Relaxed point defects in AgO15Sc6Ga3Au2 (P-6m2)

Each is one defect in a periodic cell, named by the atoms that it adds and removes. Nearby atoms may have rearranged, and its site needn't be the most stable one. Unless it was free, the lattice is the bulk crystal's, which may come from another functional.

One Ag vacancy (Ag8Au18Ga27O135Sc54, charge -1), relaxed in r2SCAN:
242
Lattice="9.7847 0 0 4.8924 8.4738 0 0 0 36.0275" pbc="T T T"
Ag 3.321 1.873 0.001
Ag 6.46 1.88 0
Ag 4.892 4.71 0
Ag 8.134 4.767 -0.002
Ag 11.433 4.771 0.001
Ag 6.558 7.489 -0.001
Ag 9.782 7.534 0
Ag 13.011 7.483 -0.001
O 3.273 1.876 2.064
O 6.508 1.876 2.062
O 9.782 1.88 2.098
O 4.891 4.706 2.072
O 8.153 4.721 2.06
O 11.415 4.721 2.064
O 6.532 7.524 2.061
O 9.784 7.531 2.066
O 13.034 7.523 2.062
Sc 9.782 0.041 3
Sc 8.189 2.801 2.992
Sc 11.376 2.802 2.997
Sc 3.258 -0.001 3.059
Sc 6.524 0 3.059
Sc 4.891 2.825 3.081
Sc 3.262 5.648 3.077
Sc 6.52 5.647 3.074
Sc 9.783 5.647 3.063
O 1.643 0.934 4.08
O 4.892 0.933 4.086
O 8.14 0.937 4.08
O 3.252 3.762 4.078
O 6.531 3.763 4.078
O 9.782 3.778 4.08
O 4.893 6.595 4.079
O 8.157 6.594 4.087
O 11.41 6.595 4.087
Ga 1.633 0.943 6.023
Ga 4.894 0.942 6.036
Ga 8.155 0.942 6.022
Ga 3.261 3.766 6.022
Ga 6.527 3.766 6.02
Ga 9.786 3.768 6.023
Ga 4.894 6.595 6.021
Ga 8.156 6.593 6.036
Ga 11.415 6.593 6.036
O 0.002 0.004 6.07
O 3.265 0.001 6.077
O 6.523 0.001 6.078
O 1.631 2.825 6.077
O 4.894 2.824 6.051
O 8.158 2.825 6.083
O 6.527 5.652 6.06
O 9.786 5.652 6.071
O 13.046 5.652 6.056
O 1.63 0.938 7.999
O 4.891 0.946 8.005
O 8.152 0.937 7.999
O 3.266 3.768 7.996
O 6.514 3.767 7.995
O 9.785 3.772 7.999
O 4.89 6.588 7.996
O 8.152 6.588 8.005
O 11.415 6.587 8.005
Sc 4.889 2.824 8.991
Sc 8.151 2.823 8.968
Sc 11.412 2.823 8.972
Sc 3.26 5.646 8.987
Sc 6.518 5.646 8.984
Sc 9.781 5.645 8.992
Sc 8.149 8.472 8.986
Sc 11.414 8.472 8.985
Sc 14.674 8.472 8.98
O 3.256 1.884 9.987
O 6.525 1.884 9.986
O 9.782 1.885 9.982
O 4.891 4.709 9.991
O 8.149 4.702 9.987
O 11.416 4.703 9.988
O 6.519 7.53 9.988
O 9.783 7.533 9.989
O 13.046 7.531 9.989
Au 3.261 1.884 12.02
Au 6.527 1.885 12.019
Au 9.786 1.888 12.015
Au 4.894 4.709 12.023
Au 8.151 4.705 12.019
Au 11.419 4.706 12.021
Au 6.525 7.532 12.021
Au 9.785 7.537 12.021
Au 13.047 7.533 12.021
O 3.26 1.882 14.062
O 6.523 1.883 14.062
O 9.784 1.883 14.059
O 4.892 4.708 14.064
O 8.153 4.708 14.062
O 11.415 4.708 14.062
O 6.523 7.532 14.063
O 9.784 7.533 14.063
O 13.045 7.532 14.063
Sc 3.26 -0.001 15.045
Sc 6.522 -0.001 15.045
Sc 9.783 0 15.042
Sc 4.891 2.823 15.044
Sc 8.153 2.824 15.043
Sc 11.414 2.824 15.043
Sc 6.522 5.648 15.045
Sc 9.783 5.648 15.043
Sc 13.044 5.648 15.045
O 1.63 0.942 16.054
O 4.892 0.942 16.055
O 8.154 0.942 16.054
O 3.261 3.766 16.054
O 6.523 3.766 16.054
O 9.784 3.766 16.054
O 4.892 6.592 16.055
O 8.154 6.591 16.054
O 11.414 6.591 16.054
O 0.002 0.002 18.014
O 3.263 0.002 18.013
O 6.525 0.002 18.013
Ga 1.632 0.943 18.014
Ga 4.894 0.943 18.014
Ga 8.155 0.943 18.014
O 1.633 2.827 18.014
O 4.894 2.827 18.014
O 8.156 2.827 18.014
Ga 3.263 3.768 18.014
Ga 6.525 3.768 18.014
Ga 9.786 3.768 18.014
O 3.263 5.651 18.013
O 6.525 5.651 18.014
O 9.786 5.651 18.014
Ga 4.893 6.593 18.014
Ga 8.155 6.592 18.014
Ga 11.416 6.592 18.014
O 1.631 0.942 19.973
O 4.892 0.942 19.973
O 8.154 0.942 19.973
O 3.262 3.766 19.973
O 6.523 3.766 19.973
O 9.785 3.767 19.974
O 4.892 6.592 19.973
O 8.154 6.591 19.973
O 11.415 6.591 19.973
Sc 3.26 -0.001 20.984
Sc 6.521 -0.001 20.984
Sc 9.783 0 20.984
Sc 4.891 2.824 20.984
Sc 8.153 2.824 20.984
Sc 11.414 2.824 20.984
Sc 6.522 5.649 20.983
Sc 9.783 5.648 20.985
Sc 13.045 5.648 20.983
O 3.261 1.883 21.966
O 6.523 1.883 21.965
O 9.784 1.884 21.966
O 4.892 4.708 21.964
O 8.153 4.708 21.965
O 11.415 4.708 21.965
O 6.523 7.532 21.964
O 9.784 7.533 21.965
O 13.046 7.532 21.965
Au 3.26 1.885 24.008
Au 6.526 1.885 24.007
Au 9.787 1.888 24.01
Au 4.893 4.709 24.005
Au 8.149 4.706 24.006
Au 11.418 4.706 24.007
Au 6.524 7.533 24.006
Au 9.786 7.538 24.007
Au 13.046 7.532 24.007
O 3.256 1.886 26.04
O 6.524 1.884 26.04
O 9.785 1.885 26.043
O 4.892 4.709 26.037
O 8.149 4.705 26.039
O 11.416 4.703 26.039
O 6.52 7.531 26.039
O 9.785 7.534 26.039
O 13.045 7.533 26.039
Sc 3.258 0 27.04
Sc 6.522 0 27.046
Sc 9.782 -0.001 27.045
Sc 4.89 2.825 27.038
Sc 8.151 2.824 27.049
Sc 3.26 5.647 27.04
Sc 6.519 5.647 27.043
Sc 9.782 5.646 27.036
Sc 11.413 2.824 27.056
O 1.631 0.938 28.027
O 4.89 0.947 28.021
O 8.154 0.941 28.027
O 3.267 3.769 28.031
O 6.519 3.767 28.031
O 9.782 3.771 28.028
O 4.891 6.589 28.031
O 8.153 6.589 28.021
O 11.416 6.587 28.021
O 3.265 0.001 29.95
O 6.523 0 29.944
O 1.631 2.825 29.948
O 0.002 0.004 29.957
Ga 1.633 0.942 30.003
Ga 4.894 0.942 29.991
Ga 8.155 0.943 30.002
O 4.894 2.824 29.972
O 8.158 2.825 29.954
Ga 3.261 3.766 30.006
Ga 6.527 3.766 30.005
Ga 9.786 3.767 30.003
O 6.527 5.652 29.966
O 9.786 5.652 29.955
O 13.047 5.652 29.97
Ga 4.894 6.595 30.005
Ga 8.157 6.592 29.99
Ga 11.416 6.592 29.991
O 1.643 0.936 31.946
O 4.893 0.934 31.94
O 8.138 0.934 31.945
O 3.255 3.763 31.948
O 6.528 3.765 31.948
O 9.785 3.779 31.947
O 4.893 6.597 31.948
O 8.157 6.595 31.94
O 11.41 6.597 31.94
Sc 4.891 2.826 32.947
Sc 3.262 5.648 32.949
Sc 3.259 0.001 32.966
Sc 6.524 0.002 32.97
Sc 9.781 0.043 33.024
Sc 8.189 2.803 33.026
Sc 11.377 2.803 33.029
Sc 6.519 5.648 32.953
Sc 9.784 5.648 32.963
O 9.783 1.883 33.925
O 3.273 1.877 33.964
O 6.509 1.878 33.965
O 4.89 4.707 33.956
O 8.153 4.721 33.964
O 11.415 4.723 33.965
O 6.532 7.526 33.964
O 9.783 7.532 33.961
O 13.034 7.524 33.964

One Ga vacancy (Ag9Au18Ga26O135Sc54, charge -3), relaxed in r2SCAN:
242
Lattice="9.7847 0 0 4.8924 8.4738 0 0 0 36.0275" pbc="T T T"
Ag 3.259 1.882 0.015
Ag 9.794 1.882 0.004
Ag 11.417 4.704 0.005
Ag 6.526 7.538 0.006
Ag 9.784 7.536 0.008
O 3.261 1.882 2.079
O 6.519 1.886 2.052
O 9.79 1.877 2.067
O 4.894 4.701 2.052
O 8.16 4.71 2.053
O 11.407 4.704 2.069
O 6.522 7.538 2.07
O 9.779 7.526 2.073
O 13.055 7.537 2.058
Sc 1.629 2.821 3.112
Sc 4.89 2.821 3.089
Sc 8.154 2.822 3.055
Sc 3.261 5.647 3.06
Sc 6.523 5.648 3.057
Sc 9.782 5.647 3.105
Sc 4.893 8.473 3.111
Sc 8.152 8.472 3.121
Sc 11.414 8.472 3.067
O 1.628 0.942 4.067
O 4.911 0.943 4.067
O 8.14 0.954 4.067
O 3.27 3.783 4.068
O 6.535 3.771 4.066
O 9.766 3.758 4.068
O 4.893 6.57 4.067
O 8.139 6.575 4.068
O 11.432 6.596 4.068
O 0.004 0.001 5.949
O 3.263 0 5.936
O 1.633 2.822 5.949
Ga 8.155 0.938 6.047
O 4.892 2.822 5.98
O 8.156 2.823 6.037
Ga 6.522 3.765 6.036
O 3.263 5.648 6.028
O 6.526 5.651 6.031
O 9.786 5.65 5.958
Ga 4.893 6.591 6.047
O 11.415 8.473 6.014
Ga 1.633 0.94 6.069
Ga 4.892 0.94 6.059
Ga 3.262 3.764 6.054
Ga 9.788 3.767 6.053
Ga 8.156 6.592 6.058
Ga 11.415 6.59 6.052
O 1.639 0.936 7.994
O 4.869 0.935 7.992
O 8.17 0.917 7.981
O 3.253 3.746 7.986
O 6.504 3.758 7.974
O 9.812 3.779 7.982
O 4.891 6.615 7.983
O 8.176 6.613 7.99
O 11.396 6.584 7.988
Sc 8.154 2.821 8.985
Sc 13.043 5.648 9.018
Sc 6.522 5.651 9.005
Sc 11.412 8.467 9.033
Sc 1.635 2.824 9.073
Sc 4.888 2.82 9.055
Sc 9.789 5.652 9.077
Sc 4.891 8.468 9.083
Sc 8.157 8.472 9.1
O 8.144 4.696 9.943
O 3.262 1.885 10.017
O 6.534 1.881 9.951
O 9.774 1.891 9.968
O 4.892 4.717 9.953
O 11.428 4.712 9.992
O 6.524 7.518 10
O 9.796 7.535 10.017
O 13.035 7.52 9.979
Au 6.549 1.85 12.009
Au 9.801 1.931 12.029
Au 8.1 4.702 12
Au 4.918 4.755 12.012
Au 12.992 7.527 12.045
Au 3.221 1.868 12.101
Au 11.44 4.674 12.06
Au 6.569 7.5 12.078
Au 9.789 7.584 12.1
O 6.569 1.818 14.017
O 9.789 1.969 14.031
O 8.064 4.693 14.004
O 4.933 4.783 14.02
O 3.209 1.868 14.112
O 11.453 4.641 14.074
O 6.591 7.444 14.087
O 12.962 7.527 14.054
O 9.796 7.612 14.119
Sc 0.051 0.027 14.923
Sc 4.888 2.82 14.865
Sc 9.76 5.64 14.884
Sc 8.153 2.822 15.035
Sc 3.262 5.642 15.062
Sc 6.524 0.001 15.268
Sc 6.514 5.645 15.251
Sc 3.237 0.018 15.407
Sc 1.629 2.803 15.42
O 1.521 0.88 15.931
O 8.249 0.963 16.041
O 4.946 1.123 16.046
O 6.485 3.675 16.047
O 3.455 3.8 16.041
O 9.646 3.869 16.03
O 8.242 6.458 16.036
O 4.832 6.669 16.046
O 11.362 6.486 16.062
O 11.419 2.997 17.646
O 8.288 8.397 17.69
O 6.512 5.65 17.79
O 11.423 8.473 17.78
Ga 4.87 0.925 18.021
Ga 8.191 0.931 17.992
Ga 9.807 3.747 18.001
Ga 3.239 3.755 18.009
Ga 6.524 3.764 17.991
Ga 4.887 6.628 18.002
Ga 8.146 6.62 18.022
Ga 11.415 6.586 18.007
O 8.153 2.826 18.066
O 3.266 5.649 18.057
O 4.897 2.826 18.283
O 9.777 5.645 18.281
O 14.546 8.401 18.384
O 4.904 0.833 19.972
O 7.984 0.984 19.989
O 9.834 3.681 19.977
O 3.158 3.76 19.98
O 6.568 3.863 19.967
O 4.965 6.433 19.992
O 8.042 6.622 19.972
O 11.462 6.689 19.97
O 1.709 1.006 20.142
Sc 0.018 0.009 20.591
Sc 4.882 2.819 20.729
Sc 9.781 5.653 20.736
Sc 8.148 2.824 20.917
Sc 3.262 5.645 20.928
Sc 3.21 0.017 20.993
Sc 6.521 0.006 21.112
Sc 1.621 2.774 21.072
Sc 6.511 5.643 21.118
O 13.114 7.531 21.941
O 9.7 1.844 21.963
O 3.374 1.921 22.002
O 6.468 1.954 21.969
O 4.848 4.633 21.974
O 8.231 4.716 21.96
O 11.379 4.776 21.96
O 6.472 7.538 21.996
O 9.76 7.46 21.981
Au 9.745 1.849 23.97
Au 3.323 1.902 24.007
Au 6.495 1.92 23.982
Au 4.866 4.66 23.986
Au 8.201 4.709 23.976
Au 11.395 4.743 23.971
Au 6.491 7.544 23.999
Au 9.77 7.486 23.99
Au 13.096 7.537 23.956
O 6.522 1.89 26.046
O 9.785 1.883 26.04
O 4.894 4.704 26.048
O 8.158 4.709 26.041
O 11.412 4.708 26.041
O 13.052 7.536 26.028
O 3.265 1.88 26.067
O 6.528 7.538 26.059
O 9.777 7.532 26.053
Sc 3.261 0 27.009
Sc 6.525 0 26.96
Sc 9.784 0.002 26.978
Sc 4.893 2.825 27.003
Sc 8.156 2.825 26.977
Sc 11.413 2.825 26.979
Sc 6.524 5.648 26.976
Sc 9.784 5.648 26.988
Sc 13.045 5.651 26.965
O 1.621 0.947 28.044
O 4.909 0.937 28.044
O 8.15 0.938 28.038
O 3.257 3.779 28.041
O 6.531 3.772 28.041
O 9.784 3.764 28.039
O 4.888 6.589 28.039
O 8.151 6.582 28.043
O 11.425 6.597 28.037
O 0.001 0.001 30.043
O 3.263 0.002 30.009
Ga 1.631 0.944 29.98
Ga 4.894 0.942 29.98
Ga 8.155 0.943 29.971
O 1.632 2.827 30.034
O 4.893 2.827 30.017
O 8.156 2.826 30.037
Ga 3.261 3.768 29.976
Ga 6.525 3.767 29.977
Ga 9.786 3.767 29.976
O 6.524 5.651 30.046
O 9.787 5.65 30.025
Ga 4.892 6.592 29.971
Ga 8.155 6.591 29.979
Ga 11.417 6.592 29.971
O 6.525 0.001 30.061
O 3.262 5.651 30.057
O 1.639 0.941 31.962
O 4.881 0.946 31.961
O 8.159 0.946 31.96
O 3.265 3.757 31.961
O 6.52 3.761 31.959
O 9.788 3.769 31.961
O 4.896 6.594 31.96
O 8.16 6.598 31.96
O 11.408 6.585 31.96
Sc 8.154 2.822 32.943
Sc 6.522 5.649 32.935
Sc 13.045 5.648 32.931
Sc 4.892 8.472 32.943
Sc 11.415 8.471 32.928
Sc 1.631 2.823 32.95
Sc 4.89 2.823 32.956
Sc 9.786 5.649 32.954
Sc 8.153 8.473 32.964
O 3.26 1.884 33.977
O 6.525 1.878 33.96
O 9.787 1.883 33.966
O 4.893 4.712 33.959
O 8.151 4.708 33.96
O 11.42 4.707 33.967
O 6.523 7.529 33.968
O 9.79 7.535 33.97
O 13.044 7.532 33.957
Ag 6.524 1.881 36.021
Ag 4.894 4.709 36.02
Ag 8.157 4.71 36.021
Ag 13.053 7.536 36.022

One Au vacancy (Ag9Au17Ga27O135Sc54, charge -1), loosely relaxed in r2SCAN:
242
Lattice="9.7847 0 0 4.8924 8.4738 0 0 0 36.0275" pbc="T T T"
Ag 3.26 1.886 0.002
Ag 6.525 1.885 0.002
Ag 9.786 1.887 0.005
Ag 4.893 4.711 0
Ag 8.152 4.708 0.002
Ag 11.418 4.707 0.002
Ag 6.524 7.533 0.004
Ag 9.786 7.536 0.003
Ag 13.047 7.535 0.003
O 3.259 1.887 2.06
O 6.523 1.885 2.059
O 9.785 1.883 2.064
O 4.892 4.708 2.057
O 8.153 4.708 2.06
O 11.414 4.706 2.06
O 6.518 7.535 2.062
O 9.785 7.533 2.061
O 13.049 7.536 2.062
Sc 3.259 0.001 3.079
Sc 6.523 0.001 3.081
Sc 9.783 0.001 3.096
Sc 4.891 2.826 3.078
Sc 8.153 2.824 3.082
Sc 11.413 2.824 3.089
Sc 6.52 5.649 3.078
Sc 9.783 5.648 3.082
Sc 13.045 5.649 3.074
O 1.636 0.943 4.066
O 4.892 0.947 4.062
O 8.149 0.946 4.067
O 3.266 3.771 4.068
O 6.521 3.768 4.069
O 9.782 3.769 4.067
O 4.891 6.584 4.068
O 8.15 6.591 4.063
O 11.42 6.589 4.063
O 0.002 0.004 5.984
O 3.266 0 5.998
O 6.523 0 5.995
Ga 1.633 0.942 6.046
Ga 4.894 0.942 6.035
Ga 8.154 0.942 6.047
O 1.63 2.825 5.996
O 4.894 2.824 6.018
O 8.158 2.825 6.006
Ga 3.26 3.765 6.045
Ga 6.528 3.765 6.047
Ga 9.786 3.768 6.047
O 6.527 5.652 6.017
O 9.786 5.653 5.993
O 13.046 5.652 6.023
Ga 4.894 6.595 6.047
Ga 8.157 6.592 6.036
Ga 11.415 6.592 6.036
O 1.643 0.931 7.985
O 4.891 0.935 7.983
O 8.139 0.929 7.987
O 3.257 3.764 7.986
O 6.524 3.768 7.989
O 9.786 3.789 7.989
O 4.893 6.602 7.987
O 8.16 6.595 7.985
O 11.406 6.597 7.984
Sc 3.257 0.004 9.009
Sc 6.523 0.003 9.013
Sc 4.89 2.83 8.988
Sc 3.264 5.648 8.984
Sc 6.517 5.649 8.99
Sc 9.784 5.648 9.015
Sc 9.784 0.048 9.081
Sc 8.191 2.801 9.066
Sc 11.375 2.801 9.069
O 9.782 1.888 9.937
O 3.272 1.882 9.991
O 6.511 1.881 9.99
O 4.89 4.71 9.982
O 8.149 4.719 9.992
O 11.42 4.72 9.992
O 6.533 7.527 9.994
O 9.782 7.536 9.988
O 13.034 7.525 9.991
Au 3.276 1.89 12.025
Au 6.512 1.88 12.024
Au 4.892 4.71 12.026
Au 8.154 4.72 12.024
Au 11.424 4.72 12.027
Au 6.534 7.534 12.024
Au 9.785 7.54 12.025
Au 13.033 7.531 12.023
O 3.272 1.883 14.06
O 6.51 1.879 14.059
O 9.786 1.885 14.104
O 4.892 4.709 14.07
O 8.152 4.72 14.056
O 11.419 4.719 14.063
O 6.532 7.526 14.055
O 9.785 7.534 14.063
O 13.036 7.526 14.058
Sc 3.258 0.003 15.036
Sc 6.525 0.002 15.04
Sc 9.784 0.052 14.97
Sc 8.196 2.799 14.971
Sc 11.371 2.797 14.981
Sc 9.784 5.647 15.038
Sc 4.892 2.829 15.065
Sc 3.264 5.649 15.065
Sc 6.52 5.649 15.059
O 1.646 0.93 16.066
O 4.891 0.933 16.066
O 8.139 0.934 16.065
O 3.257 3.765 16.062
O 6.533 3.765 16.062
O 9.781 3.787 16.063
O 4.895 6.602 16.062
O 8.16 6.596 16.066
O 11.407 6.595 16.067
Ga 1.633 0.943 18.005
Ga 4.894 0.942 18.015
Ga 8.154 0.943 18.003
O 4.895 2.825 18.031
Ga 3.261 3.767 18.004
Ga 6.528 3.767 18.003
Ga 9.786 3.769 18.004
O 6.528 5.653 18.036
O 13.046 5.653 18.031
Ga 4.894 6.596 18.002
Ga 8.157 6.593 18.014
Ga 11.415 6.593 18.016
O 3.266 0.001 18.06
O 6.522 0.001 18.056
O 9.787 0.006 18.063
O 8.159 2.826 18.065
O 11.415 2.826 18.053
O 9.786 5.654 18.057
O 1.636 0.944 19.983
O 4.894 0.948 19.987
O 8.149 0.939 19.982
O 3.267 3.77 19.979
O 6.516 3.77 19.979
O 9.789 3.772 19.982
O 4.892 6.584 19.979
O 8.152 6.589 19.987
O 11.419 6.59 19.987
Sc 9.784 0.001 20.949
Sc 8.153 2.824 20.948
Sc 3.259 0.001 20.964
Sc 6.523 0.001 20.968
Sc 4.892 2.826 20.971
Sc 11.414 2.825 20.959
Sc 3.262 5.649 20.97
Sc 6.521 5.649 20.967
Sc 9.784 5.648 20.969
O 3.26 1.885 21.97
O 6.528 1.887 21.969
O 9.783 1.884 21.963
O 4.893 4.71 21.974
O 8.153 4.704 21.969
O 11.417 4.706 21.971
O 6.52 7.535 21.968
O 9.784 7.534 21.97
O 13.051 7.535 21.969
Au 3.262 1.885 24.001
Au 6.528 1.887 24
Au 9.786 1.886 23.995
Au 4.894 4.71 24.004
Au 8.152 4.706 23.999
Au 11.42 4.707 24.001
Au 6.525 7.533 23.999
Au 9.786 7.537 24.001
Au 13.049 7.534 23.999
O 3.261 1.883 26.042
O 6.523 1.883 26.042
O 9.785 1.884 26.039
O 4.892 4.708 26.044
O 8.153 4.708 26.041
O 11.416 4.708 26.042
O 6.524 7.532 26.041
O 9.785 7.533 26.042
O 13.045 7.532 26.042
Sc -0.001 -0.001 27.018
Sc 3.26 -0.001 27.021
Sc 6.522 -0.001 27.021
Sc 1.629 2.824 27.021
Sc 4.891 2.823 27.021
Sc 8.153 2.824 27.019
Sc 3.26 5.648 27.022
Sc 6.522 5.649 27.021
Sc 9.783 5.648 27.02
O 1.63 0.942 28.031
O 4.893 0.942 28.032
O 8.155 0.942 28.031
O 3.262 3.766 28.032
O 6.524 3.766 28.032
O 9.784 3.767 28.031
O 4.893 6.593 28.032
O 8.155 6.591 28.032
O 11.415 6.591 28.032
O 0.002 0.002 29.992
O 3.264 0.002 29.99
O 6.525 0.002 29.991
Ga 1.632 0.943 29.99
Ga 4.894 0.943 29.99
Ga 8.156 0.943 29.99
O 1.633 2.827 29.99
O 4.895 2.827 29.992
O 8.156 2.826 29.992
Ga 3.263 3.768 29.99
Ga 6.525 3.768 29.99
Ga 9.786 3.768 29.99
O 3.263 5.651 29.99
O 6.525 5.651 29.991
O 9.786 5.651 29.992
Ga 4.894 6.593 29.99
Ga 8.156 6.592 29.99
Ga 11.417 6.592 29.99
O 1.631 0.942 31.952
O 4.892 0.942 31.951
O 8.154 0.942 31.951
O 3.262 3.766 31.951
O 6.523 3.766 31.951
O 9.785 3.766 31.951
O 4.892 6.591 31.951
O 8.154 6.591 31.951
O 11.416 6.591 31.951
Sc 1.629 2.823 32.961
Sc 4.891 2.823 32.96
Sc 8.153 2.824 32.96
Sc 3.26 5.648 32.96
Sc 6.522 5.648 32.96
Sc 9.783 5.648 32.96
Sc 4.891 8.472 32.962
Sc 8.153 8.472 32.961
Sc 11.414 8.472 32.961
O 3.261 1.883 33.96
O 6.523 1.883 33.96
O 9.784 1.883 33.961
O 4.892 4.708 33.959
O 8.153 4.707 33.96
O 11.415 4.708 33.96
O 6.523 7.532 33.961
O 9.784 7.532 33.96
O 13.045 7.532 33.961

One interstitial Ag atom (Ag10Au18Ga27O135Sc54, charge +1), loosely relaxed in r2SCAN:
244
Lattice="9.7847 0 0 4.8924 8.4738 0 0 0 36.0275" pbc="T T T"
Ag 6.511 1.886 -0.001
Ag 4.911 4.717 -0.004
Ag 8.154 4.74 -0.003
Ag 11.406 4.71 -0.001
Ag 13.048 7.563 -0.003
O 6.525 1.847 2.078
O 3.214 1.931 2.073
O 9.837 1.932 2.073
O 11.418 4.673 2.077
O 4.944 4.758 2.075
O 8.106 4.757 2.076
O 6.525 7.497 2.071
O 9.836 7.583 2.072
O 13 7.581 2.075
Sc 3.262 0.02 2.977
Sc 9.786 0.02 2.979
Sc 4.892 2.846 2.985
Sc 8.156 2.846 2.985
Sc 9.787 5.671 2.987
Sc 13.047 5.67 2.991
Sc 6.525 0.019 3.235
Sc 11.417 2.845 3.234
Sc 6.524 5.67 3.232
O 1.634 0.863 4.095
O 4.807 1.009 4.096
O 8.246 1.01 4.096
O 6.525 3.693 4.095
O 3.349 3.83 4.089
O 9.703 3.833 4.09
O 11.415 6.522 4.086
O 4.817 6.665 4.092
O 8.237 6.665 4.092
O 6.528 0.021 5.804
O 11.42 2.849 5.8
O 6.527 5.673 5.81
Ga 1.635 0.971 6.028
Ga 4.9 0.962 6.029
Ga 8.155 0.962 6.032
Ga 3.261 3.789 6.03
Ga 6.527 3.796 6.037
Ga 9.793 3.788 6.03
Ga 4.895 6.604 6.03
Ga 8.158 6.606 6.028
Ga 11.42 6.618 6.033
O 3.263 0.02 6.233
O 9.793 0.018 6.234
O 4.897 2.851 6.216
O 8.158 2.851 6.211
O 9.795 5.672 6.191
O 13.044 5.672 6.174
O 5.005 0.909 7.985
O 8.052 0.91 7.986
O 1.636 1.105 7.991
O 3.161 3.742 7.988
O 9.892 3.737 7.99
O 6.53 3.909 8.002
O 4.973 6.53 7.991
O 8.076 6.533 7.987
O 11.424 6.718 7.999
Sc 0.007 0.007 8.817
Sc 3.263 0.006 8.814
Sc 4.899 2.845 8.832
Sc 8.155 2.845 8.842
Sc 9.793 5.671 8.859
Sc 13.043 5.67 8.877
Sc 6.526 0.026 9.191
Sc 11.418 2.848 9.179
Sc 6.526 5.677 9.205
O 6.53 7.64 9.884
O 3.377 1.893 9.986
O 9.684 1.885 9.991
O 6.531 1.986 9.989
O 4.786 4.668 9.996
O 8.267 4.677 9.993
O 11.417 4.798 9.997
O 9.708 7.525 9.98
O 13.131 7.526 9.983
Ag 1.67 0.328 11.786
Au 3.61 1.992 12.032
Au 6.529 1.978 12.03
Au 9.457 1.975 12.036
Au 4.593 4.573 12.03
Au 8.44 4.595 12.026
Au 11.41 4.773 12.029
Au 9.674 7.513 12.017
Au 13.153 7.502 12.022
Au 6.489 6.319 12.203
O 3.37 1.872 14.066
O 9.678 1.866 14.068
O 6.526 1.966 14.07
O 4.77 4.636 14.073
O 8.269 4.644 14.07
O 11.414 4.778 14.06
O 9.709 7.495 14.055
O 13.119 7.493 14.059
O 6.521 7.638 14.102
Sc 6.521 0.001 14.857
Sc 11.414 2.823 14.868
Sc 6.52 5.648 14.91
Sc 4.89 2.818 15.23
Sc 8.152 2.818 15.225
Sc 9.79 5.648 15.196
Sc 13.036 5.647 15.198
Sc 4.897 8.462 15.183
Sc 8.145 8.464 15.177
O 1.632 1.068 16.047
O 4.992 0.873 16.058
O 8.052 0.875 16.06
O 3.148 3.711 16.067
O 9.895 3.711 16.065
O 6.524 3.887 16.061
O 4.978 6.524 16.059
O 8.067 6.528 16.058
O 11.413 6.704 16.053
O 3.259 -0.001 17.835
O 4.894 2.825 17.815
O 8.155 2.825 17.82
O 9.787 5.65 17.841
O 13.044 5.651 17.84
O 4.897 8.473 17.829
Ga 1.631 0.941 18.014
Ga 4.891 0.939 18.015
Ga 8.157 0.939 18.015
Ga 3.262 3.768 18.022
Ga 6.524 3.764 18.026
Ga 9.786 3.768 18.021
Ga 4.889 6.592 18.022
Ga 8.158 6.592 18.022
Ga 11.415 6.59 18.018
O 6.524 5.65 18.248
O 1.632 2.823 18.266
O 11.416 8.472 18.26
O 4.795 1 19.949
O 8.251 0.998 19.949
O 1.628 0.828 19.951
O 6.521 3.654 19.952
O 3.361 3.819 19.953
O 9.684 3.819 19.952
O 11.414 6.479 19.954
O 4.798 6.644 19.953
O 8.248 6.643 19.955
Sc 1.628 2.82 20.753
Sc 6.521 5.648 20.762
Sc 11.413 8.472 20.753
Sc 4.889 2.822 21.094
Sc 8.153 2.821 21.09
Sc 9.783 5.647 21.089
Sc 13.043 5.647 21.087
Sc 4.891 8.472 21.088
Sc 8.15 8.472 21.083
O 6.522 1.803 21.946
O 3.191 1.918 21.945
O 9.854 1.922 21.946
O 11.414 4.628 21.944
O 4.961 4.747 21.948
O 8.084 4.743 21.948
O 6.521 7.455 21.947
O 9.853 7.573 21.943
O 12.977 7.569 21.945
Au 6.524 1.825 23.993
Au 3.197 1.902 23.992
Au 9.837 1.924 23.993
Au 4.946 4.75 23.995
Au 8.093 4.725 23.995
Au 11.417 4.653 23.992
Au 6.526 7.477 23.993
Au 12.983 7.55 23.992
Au 9.836 7.572 23.991
O 6.539 1.827 26.032
O 3.2 1.902 26.031
O 9.832 1.933 26.032
O 8.092 4.726 26.033
O 11.432 4.652 26.031
O 4.94 4.757 26.033
O 6.538 7.476 26.031
O 12.985 7.55 26.031
O 9.832 7.581 26.03
Sc 9.783 0.002 26.897
Sc 4.891 2.827 26.897
Sc 9.783 5.652 26.897
Sc 3.26 0.002 26.967
Sc 8.153 2.827 26.973
Sc 13.045 5.652 26.973
Sc 6.522 0.002 27.212
Sc 11.414 2.827 27.212
Sc 6.522 5.652 27.213
O 1.608 0.86 28.028
O 4.831 1.007 28.027
O 8.24 0.966 28.026
O 6.498 3.685 28.028
O 3.348 3.791 28.026
O 9.725 3.834 28.027
O 11.391 6.51 28.027
O 8.24 6.618 28.027
O 4.832 6.658 28.027
O 6.524 0.004 29.777
O 11.417 2.829 29.777
O 6.525 5.653 29.777
O 3.263 0.004 30.038
Ga 1.632 0.94 29.982
Ga 4.888 0.947 29.982
Ga 8.158 0.949 29.983
O 8.155 2.829 30.03
Ga 3.266 3.773 29.983
Ga 6.524 3.765 29.983
Ga 9.78 3.772 29.983
O 13.047 5.653 30.028
Ga 4.888 6.596 29.983
Ga 8.159 6.598 29.982
Ga 11.417 6.589 29.983
O 9.785 0.004 30.144
O 4.893 2.829 30.143
O 9.785 5.653 30.143
O 4.943 0.89 31.941
O 8.078 0.932 31.941
O 1.655 1.018 31.941
O 9.832 3.714 31.942
O 3.187 3.757 31.942
O 6.549 3.841 31.942
O 4.939 6.537 31.942
O 8.079 6.579 31.941
O 11.441 6.666 31.941
Sc 9.782 0.003 32.834
Sc 4.89 2.827 32.836
Sc 9.783 5.652 32.836
Sc 3.259 0.003 32.925
Sc 8.151 2.828 32.933
Sc 13.043 5.652 32.934
Sc 6.521 0.003 33.06
Sc 11.413 2.828 33.059
Sc 6.521 5.652 33.059
O 3.305 1.88 33.956
O 6.506 1.929 33.959
O 9.754 1.853 33.957
O 4.862 4.677 33.957
O 8.198 4.706 33.958
O 11.398 4.753 33.959
O 9.754 7.502 33.955
O 13.091 7.53 33.958
O 6.507 7.579 33.954
Ag 3.262 1.914 36.022
Ag 9.801 1.894 36.023
Ag 6.512 7.535 36.021
Ag 9.801 7.544 36.022
